Relaxed structures from a DFT study of the reaction Cu* + SiCl4(g) → [1 Si in Cu's place, with 2 Cl adsorbed]* + CuCl2(g) at a top Cu atom (originally bonded to 3 O) on bare CuO(111)

They can include metastable forms and reference structures, such as a clean host or a free molecule. Learned potentials proposed many of the starting structures, and made any amorphous part.

A slab (Cl2Cu63O64Si, net moment 3 μB), relaxed in r2SCAN+rVV10 with the first 32 atoms held:
130
Lattice="11.4928 0 0 -4.6043 12.0532 0 0 0 27.5" pbc="T T F"
O -0.957 4.084 6
O 1.908 4.104 6.036
O 4.789 4.084 6
O 7.654 4.104 6.036
O -3.258 10.11 6.002
O -0.391 10.13 6.024
O 2.489 10.11 6.002
O 5.355 10.13 6.024
Cu 0.477 5.282 6.406
Cu 3.379 5.284 6.414
Cu 6.224 5.282 6.406
Cu 9.125 5.284 6.414
Cu -1.823 11.306 6.404
Cu 1.077 11.31 6.412
Cu 3.924 11.306 6.404
Cu 6.823 11.31 6.412
Cu 1.653 2.388 6.542
Cu 4.533 2.367 6.522
Cu 7.399 2.388 6.542
Cu 10.28 2.367 6.522
Cu -0.644 8.418 6.542
Cu 2.236 8.392 6.523
Cu 5.103 8.418 6.542
Cu 7.982 8.392 6.523
O 1.373 0.529 6.86
O 4.236 0.52 6.859
O 7.12 0.529 6.86
O 9.982 0.52 6.859
O 1.934 6.548 6.859
O 7.68 6.548 6.859
O -0.93 6.558 6.861
O 4.816 6.558 6.861
O 4.582 2.555 8.45
O 10.329 2.59 8.441
O 2.297 8.607 8.443
O 8.029 8.615 8.434
O 1.674 2.557 8.468
O 7.442 2.566 8.457
O -0.61 8.584 8.462
O 5.138 8.59 8.473
Cu 1.402 0.714 8.832
Cu 4.291 0.719 8.835
Cu 7.177 0.724 8.816
Cu 10.026 0.759 8.834
Cu -0.906 6.733 8.82
Cu 4.838 6.745 8.829
Cu 1.986 6.774 8.817
Cu 7.709 6.775 8.797
Cu 3.118 3.75 8.862
Cu 0.266 3.787 8.911
Cu 6.018 3.773 8.881
Cu 8.873 3.769 8.887
Cu -2.027 9.806 8.893
Cu 0.831 9.782 8.876
Cu 3.732 9.814 8.909
Cu 6.569 9.8 8.882
O 4.555 4.933 9.333
O 1.712 4.967 9.348
O 7.446 4.962 9.344
O 2.267 10.973 9.348
O -1.187 4.941 9.41
O -3.478 10.971 9.36
O -0.589 10.965 9.398
O 5.16 11.005 9.391
O 7.28 1.062 10.719
O 7.717 7.04 10.715
O -0.863 7.105 10.711
O 4.363 0.941 10.803
O 1.452 1.015 10.762
O 10.073 1.053 10.78
O 2.021 7.024 10.767
O 4.875 7.034 10.758
Cu 2.926 2.149 11.235
Cu 5.802 2.167 11.238
Cu 4.621 5.198 11.245
Cu -2.357 8.217 11.202
Cu 0.617 8.221 11.227
Cu 6.299 8.244 11.221
Cu 2.344 11.307 11.236
Cu 0.009 2.223 11.257
Cu 8.692 2.28 11.309
Cu 1.744 5.201 11.28
Cu 7.449 5.232 11.268
Cu -1.148 5.346 11.343
Cu 3.441 8.221 11.303
Cu -0.545 11.212 11.34
Cu -3.467 11.271 11.289
Cu 5.198 11.272 11.333
O 4.35 3.35 11.621
O 7.725 9.435 11.623
O 1.492 3.362 11.666
O 7.192 3.412 11.745
O 4.883 9.434 11.749
O 2.008 9.46 11.733
O -1.334 3.51 11.802
O -0.867 9.374 11.822
O 2.4 11.617 13.12
O 4.681 5.282 13.193
O 7.437 5.583 13.16
O 1.709 5.382 13.264
O -1.195 5.804 13.271
O -3.473 11.454 13.269
O 5.246 11.526 13.27
Si -0.759 9.525 13.512
O -0.564 11.186 13.475
Cu 4.401 3.445 13.559
Cu 1.465 3.537 13.591
Cu 3.115 6.519 13.629
Cu 5.914 6.631 13.612
Cu 0.537 6.798 13.645
Cu 7.631 9.604 13.619
Cu -0.216 0.699 13.663
Cu 5.598 0.692 13.716
Cu 8.42 0.765 13.68
Cu 7.345 3.718 13.694
Cu 9.989 3.794 13.713
Cu 8.77 6.935 13.733
Cu 4.726 9.636 13.687
Cu 2.12 9.792 13.66
Cu 2.623 0.572 13.768
O 4.476 7.736 13.907
O 9.911 1.901 13.968
O 0.542 8.684 14.015
O 4.097 1.737 14.076
O 1.226 1.822 14.092
O 6.985 1.935 14.079
O 7.148 7.885 14.074
O -2.038 8.841 14.171
Cl 8.684 4.204 15.518
Cl 3.374 10.031 15.502

A slab (Cl2Cu63O64Si, net moment 1 μB), relaxed in r2SCAN+rVV10 with the first 32 atoms held:
130
Lattice="11.4928 0 0 -4.6043 12.0532 0 0 0 27.5" pbc="T T F"
O -0.957 4.084 6
O 1.908 4.104 6.036
O 4.789 4.084 6
O 7.654 4.104 6.036
O -3.258 10.11 6.002
O -0.391 10.13 6.024
O 2.489 10.11 6.002
O 5.355 10.13 6.024
Cu 0.477 5.282 6.406
Cu 3.379 5.284 6.414
Cu 6.224 5.282 6.406
Cu 9.125 5.284 6.414
Cu -1.823 11.306 6.404
Cu 1.077 11.31 6.412
Cu 3.924 11.306 6.404
Cu 6.823 11.31 6.412
Cu 1.653 2.388 6.542
Cu 4.533 2.367 6.522
Cu 7.399 2.388 6.542
Cu 10.28 2.367 6.522
Cu -0.644 8.418 6.542
Cu 2.236 8.392 6.523
Cu 5.103 8.418 6.542
Cu 7.982 8.392 6.523
O 1.373 0.529 6.86
O 4.236 0.52 6.859
O 7.12 0.529 6.86
O 9.982 0.52 6.859
O 1.934 6.548 6.859
O 7.68 6.548 6.859
O -0.93 6.558 6.861
O 4.816 6.558 6.861
O 10.33 2.588 8.442
O 2.299 8.606 8.442
O 8.032 8.613 8.432
O 1.675 2.56 8.467
O 4.582 2.553 8.45
O 7.441 2.564 8.457
O -0.608 8.576 8.466
O 5.14 8.588 8.472
Cu 1.398 0.716 8.828
Cu 4.286 0.717 8.834
Cu 7.171 0.721 8.811
Cu 10.025 0.757 8.833
Cu -0.898 6.726 8.829
Cu 4.845 6.743 8.834
Cu 1.994 6.774 8.818
Cu 7.717 6.775 8.796
Cu 0.267 3.786 8.914
Cu 3.121 3.752 8.865
Cu 6.017 3.774 8.88
Cu 8.873 3.77 8.884
Cu -2.025 9.802 8.892
Cu 0.832 9.775 8.876
Cu 3.735 9.81 8.908
Cu 6.573 9.796 8.883
O 4.558 4.935 9.336
O 1.713 4.968 9.35
O 7.446 4.962 9.336
O 2.267 10.968 9.348
O -1.185 4.935 9.424
O -3.476 10.971 9.354
O -0.587 10.96 9.395
O 5.164 11.003 9.387
O 7.265 1.057 10.714
O 7.743 7.037 10.712
O -0.837 7.092 10.727
O 4.345 0.936 10.802
O 1.436 1.02 10.755
O 10.055 1.05 10.782
O 2.042 7.028 10.769
O 4.894 7.034 10.762
Cu 2.908 2.15 11.229
Cu 5.782 2.162 11.231
Cu -2.333 8.211 11.21
Cu 0.64 8.219 11.236
Cu 6.327 8.236 11.236
Cu 2.364 11.304 11.234
Cu -0.007 2.217 11.266
Cu 8.672 2.283 11.285
Cu 1.742 5.203 11.279
Cu 4.618 5.199 11.258
Cu 7.453 5.23 11.259
Cu 3.464 8.22 11.312
Cu -0.537 11.205 11.335
Cu -3.451 11.273 11.283
Cu 5.198 11.265 11.326
Cu -1.144 5.331 11.358
O 4.334 3.346 11.599
O 7.752 9.438 11.617
O 1.471 3.366 11.667
O 7.168 3.407 11.734
O 4.91 9.433 11.746
O 10.133 3.49 11.82
O -0.84 9.369 11.831
O 2.031 9.471 11.751
O 7.466 5.563 13.142
O 2.476 11.632 13.129
O 4.643 5.264 13.213
O 1.705 5.384 13.256
O -1.191 5.763 13.29
O -3.42 11.468 13.253
O 5.208 11.536 13.267
Cu 4.369 3.439 13.545
Si -0.717 9.528 13.518
O -0.507 11.191 13.467
Cu 1.504 3.544 13.591
Cu 3.1 6.528 13.621
Cu 5.909 6.637 13.591
Cu 7.7 9.62 13.62
Cu -0.184 0.708 13.678
Cu 5.624 0.674 13.72
Cu 8.461 0.748 13.666
Cu 7.36 3.714 13.672
Cu 9.941 3.772 13.728
Cu 0.529 6.797 13.654
Cu 8.779 6.923 13.727
Cu 4.718 9.629 13.681
Cu 2.159 9.79 13.673
Cu 2.664 0.582 13.768
O 4.441 7.755 13.876
O 7.074 1.895 14.037
O 7.186 7.908 14.007
O 0.59 8.691 14.017
O 4.144 1.724 14.109
O 1.279 1.839 14.101
O 9.872 1.866 14.059
O -1.987 8.848 14.193
Cl 8.629 4.217 15.534
Cl 3.387 10.048 15.526

A slab (Cl2Cu63O64Si, net moment 3 μB), relaxed in r2SCAN+rVV10 with the first 32 atoms held:
130
Lattice="11.4928 0 0 -4.6043 12.0532 0 0 0 27.5" pbc="T T F"
O -0.957 4.084 6
O 1.908 4.104 6.036
O 4.789 4.084 6
O 7.654 4.104 6.036
O -3.258 10.11 6.002
O -0.391 10.13 6.024
O 2.489 10.11 6.002
O 5.355 10.13 6.024
Cu 0.477 5.282 6.406
Cu 3.379 5.284 6.414
Cu 6.224 5.282 6.406
Cu 9.125 5.284 6.414
Cu -1.823 11.306 6.404
Cu 1.077 11.31 6.412
Cu 3.924 11.306 6.404
Cu 6.823 11.31 6.412
Cu 1.653 2.388 6.542
Cu 4.533 2.367 6.522
Cu 7.399 2.388 6.542
Cu 10.28 2.367 6.522
Cu -0.644 8.418 6.542
Cu 2.236 8.392 6.523
Cu 5.103 8.418 6.542
Cu 7.982 8.392 6.523
O 1.373 0.529 6.86
O 4.236 0.52 6.859
O 7.12 0.529 6.86
O 9.982 0.52 6.859
O 1.934 6.548 6.859
O 7.68 6.548 6.859
O -0.93 6.558 6.861
O 4.816 6.558 6.861
O 10.322 2.592 8.44
O 2.303 8.606 8.441
O 8.032 8.611 8.436
O 1.669 2.559 8.468
O 4.577 2.557 8.451
O 7.434 2.569 8.458
O -0.608 8.585 8.459
O 5.142 8.589 8.473
Cu 1.385 0.72 8.833
Cu 4.27 0.721 8.831
Cu 7.161 0.721 8.809
Cu 10.018 0.761 8.832
Cu -0.89 6.735 8.815
Cu 4.851 6.744 8.834
Cu 1.999 6.769 8.817
Cu 7.721 6.775 8.807
Cu 0.262 3.786 8.912
Cu 3.115 3.752 8.868
Cu 6.013 3.78 8.882
Cu 8.866 3.775 8.882
Cu -2.026 9.806 8.89
Cu 0.835 9.777 8.874
Cu 3.735 9.811 8.911
Cu 6.571 9.797 8.885
O 4.553 4.938 9.339
O 2.267 10.966 9.349
O -1.19 4.944 9.399
O 1.707 4.961 9.356
O 7.441 4.97 9.353
O -3.478 10.972 9.355
O -0.586 10.963 9.392
O 5.162 11.006 9.393
O 7.229 1.057 10.709
O 7.766 7.031 10.738
O -0.817 7.105 10.702
O 4.299 0.943 10.797
O 1.399 1.03 10.761
O 10.045 1.062 10.777
O 2.068 7.02 10.759
O 4.92 7.031 10.764
Cu 5.74 2.158 11.199
Cu -2.308 8.218 11.202
Cu 0.667 8.213 11.23
Cu 6.345 8.236 11.242
Cu 2.347 11.302 11.239
Cu 2.865 2.157 11.255
Cu -0.036 2.253 11.278
Cu 8.646 2.267 11.277
Cu 1.753 5.194 11.284
Cu 4.62 5.199 11.256
Cu 7.476 5.229 11.29
Cu -1.165 5.354 11.325
Cu 3.487 8.217 11.31
Cu -0.541 11.207 11.332
Cu -3.468 11.276 11.281
Cu 5.216 11.278 11.33
O 4.309 3.347 11.608
O 7.775 9.438 11.622
O 1.456 3.371 11.739
O 7.145 3.397 11.684
O 4.931 9.439 11.75
O 2.053 9.456 11.746
O 10.043 3.528 11.791
O -0.814 9.367 11.823
O 2.429 11.638 13.122
O 4.665 5.259 13.21
O 1.738 5.438 13.213
O 7.5 5.472 13.248
O -1.17 5.823 13.24
O -3.474 11.452 13.273
O 5.272 11.549 13.269
Cu 4.359 3.438 13.545
Si -0.716 9.525 13.513
O -0.535 11.189 13.465
Cu 7.239 3.646 13.599
Cu 3.133 6.556 13.615
Cu 5.934 6.597 13.62
Cu 7.664 9.598 13.626
Cu 2.655 0.543 13.743
Cu -0.201 0.683 13.667
Cu 5.624 0.709 13.734
Cu 8.461 0.78 13.682
Cu 1.343 3.601 13.687
Cu -1.235 3.803 13.702
Cu 0.559 6.816 13.668
Cu 8.808 6.923 13.698
Cu 4.761 9.636 13.69
Cu 2.161 9.806 13.669
O 4.497 7.757 13.87
O 1.252 1.762 13.987
O 9.964 1.924 13.975
O 7.204 7.864 13.995
O 0.585 8.709 14.042
O 4.104 1.726 14.082
O 7.04 1.942 14.167
O -1.999 8.838 14.161
Cl 0.079 4.159 15.516
Cl 3.426 10.056 15.508
